Relaxed structures: P63/mmc Mg(0001) on Fm-3m LaS(100)

12 cells of Mg(0001) on 6 of LaS(100), with [11-20] along [01-3]; the film is strained by +3.8% and −3.1% in the plane and −0.2% along its normal. The learned potential PET-MAD placed the film on the substrate, for up to three pairs of terminations. DFT then relaxed up to 6 Å on each side of the interface, with the rest of the substrate held and the rest of the film rigid, and the same atoms of each slab alone.

The interface (La24Mg60S24), relaxed in r2SCAN+rVV10:
108
Lattice="4.1477 8.2953 0 -8.2953 8.2953 0 0 0 35.84" pbc="T T F"
S -0.001 0.006 6.643
S -4.149 4.153 6.643
S -0.001 4.153 6.643
S -4.149 8.301 6.643
S -0.001 8.301 6.643
S -4.149 12.449 6.643
La -2.076 2.08 6.89
La -6.224 6.227 6.89
La -2.076 6.227 6.89
La 2.072 6.227 6.89
La -6.224 10.375 6.89
La -2.076 10.375 6.89
La 0 0.004 9.688
S -2.076 2.078 9.696
La -4.148 4.152 9.688
La 0 4.152 9.688
S -6.223 6.226 9.696
S -2.076 6.226 9.696
S 2.072 6.226 9.696
La -4.148 8.299 9.688
La 0 8.299 9.688
S -6.224 10.374 9.696
S -2.076 10.374 9.696
La -4.148 12.447 9.688
La -6.217 6.222 12.599
La -2.079 6.221 12.602
La 2.074 6.222 12.595
La -6.222 10.376 12.585
La -2.075 10.37 12.579
La 2.075 10.364 12.588
S -0.003 4.149 12.692
S -8.29 8.295 12.69
S -4.148 8.297 12.688
S -0.003 8.292 12.681
S -4.145 12.447 12.685
S 0.002 12.439 12.683
S -2.077 10.359 15.447
S -6.201 6.238 15.511
S -2.099 6.201 15.517
S 2.08 6.227 15.479
S -6.213 10.387 15.465
S 2.07 10.355 15.465
La 0.016 4.153 15.695
La -4.139 8.319 15.678
La 0.003 8.265 15.679
La 4.134 8.293 15.693
La -0.018 12.409 15.673
La -4.142 12.473 15.688
Mg -5.771 6.208 18.285
Mg -2.532 6.174 18.29
Mg 0.524 6.195 18.802
Mg 1.907 8.966 18.788
Mg -6.027 11.722 18.766
Mg -4.676 14.502 18.797
Mg -1.218 8.954 18.9
Mg -2.871 11.707 18.869
Mg -0.854 3.41 18.953
Mg -4.305 8.919 19.019
Mg -7.408 8.964 18.966
Mg 0.216 11.702 18.999
Mg -1.132 5.245 21.4
Mg 2.009 5.221 21.4
Mg -4.227 5.255 21.392
Mg 0.32 7.976 21.443
Mg 3.403 7.975 21.448
Mg -3.159 13.518 21.405
Mg 0.667 2.458 21.481
Mg -5.921 7.942 21.462
Mg -2.778 7.944 21.462
Mg -1.439 10.735 21.468
Mg 1.706 10.719 21.465
Mg -4.554 10.757 21.463
Mg -0.858 3.431 24.002
Mg -5.697 6.196 24.002
Mg -2.586 6.196 24.002
Mg 0.524 6.196 24.002
Mg -7.425 8.961 24.002
Mg -4.315 8.961 24.002
Mg -1.204 8.961 24.002
Mg 1.907 8.961 24.002
Mg -6.043 11.726 24.002
Mg -2.932 11.726 24.002
Mg 0.179 11.726 24.002
Mg -4.66 14.492 24.002
Mg 0.655 2.454 26.59
Mg -4.184 5.219 26.59
Mg -1.074 5.219 26.59
Mg 2.037 5.219 26.59
Mg -5.913 7.984 26.59
Mg -2.802 7.984 26.59
Mg 0.309 7.984 26.59
Mg 3.42 7.984 26.59
Mg -4.53 10.749 26.59
Mg -1.419 10.749 26.59
Mg 1.691 10.749 26.59
Mg -3.147 13.514 26.59
Mg -0.855 3.434 29.198
Mg -5.694 6.199 29.198
Mg -2.583 6.199 29.198
Mg 0.527 6.199 29.198
Mg -7.422 8.964 29.198
Mg -4.311 8.964 29.198
Mg -1.201 8.964 29.198
Mg 1.91 8.964 29.198
Mg -6.04 11.73 29.198
Mg -2.929 11.73 29.198
Mg 0.182 11.73 29.198
Mg -4.657 14.495 29.198

The strained slab of P63/mmc Mg(0001) alone (Mg60), relaxed in r2SCAN+rVV10:
60
Lattice="4.1477 8.2953 0 -8.2953 8.2953 0 0 0 24" pbc="T T F"
Mg -0.856 3.429 6.872
Mg -5.696 6.194 6.871
Mg -2.585 6.194 6.871
Mg 0.526 6.194 6.872
Mg -7.424 8.96 6.872
Mg -4.313 8.96 6.873
Mg -1.202 8.959 6.872
Mg 1.908 8.959 6.872
Mg -6.041 11.725 6.873
Mg -2.93 11.725 6.872
Mg 0.18 11.724 6.873
Mg -4.659 14.49 6.872
Mg 0.63 2.441 9.446
Mg -4.21 5.205 9.446
Mg -1.099 5.206 9.445
Mg 2.012 5.206 9.446
Mg -5.937 7.97 9.445
Mg -2.826 7.97 9.446
Mg 0.285 7.971 9.446
Mg 3.396 7.971 9.445
Mg -4.555 10.736 9.446
Mg -1.444 10.735 9.445
Mg 1.667 10.736 9.445
Mg -3.173 13.501 9.445
Mg -0.86 3.427 12
Mg -5.699 6.193 12
Mg -2.589 6.193 12
Mg 0.522 6.193 12
Mg -7.428 8.958 12
Mg -4.317 8.958 12
Mg -1.206 8.958 12
Mg 1.905 8.958 12
Mg -6.045 11.723 12
Mg -2.934 11.723 12
Mg 0.176 11.723 12
Mg -4.662 14.488 12
Mg 0.652 2.45 14.588
Mg -4.187 5.215 14.588
Mg -1.076 5.215 14.588
Mg 2.035 5.215 14.588
Mg -5.915 7.981 14.588
Mg -2.804 7.981 14.588
Mg 0.307 7.981 14.588
Mg 3.417 7.981 14.588
Mg -4.532 10.746 14.588
Mg -1.421 10.746 14.588
Mg 1.689 10.746 14.588
Mg -3.15 13.511 14.588
Mg -0.857 3.43 17.197
Mg -5.696 6.196 17.197
Mg -2.586 6.196 17.197
Mg 0.525 6.196 17.197
Mg -7.425 8.961 17.197
Mg -4.314 8.961 17.197
Mg -1.203 8.961 17.197
Mg 1.908 8.961 17.197
Mg -6.042 11.726 17.197
Mg -2.931 11.726 17.197
Mg 0.18 11.726 17.197
Mg -4.659 14.491 17.197
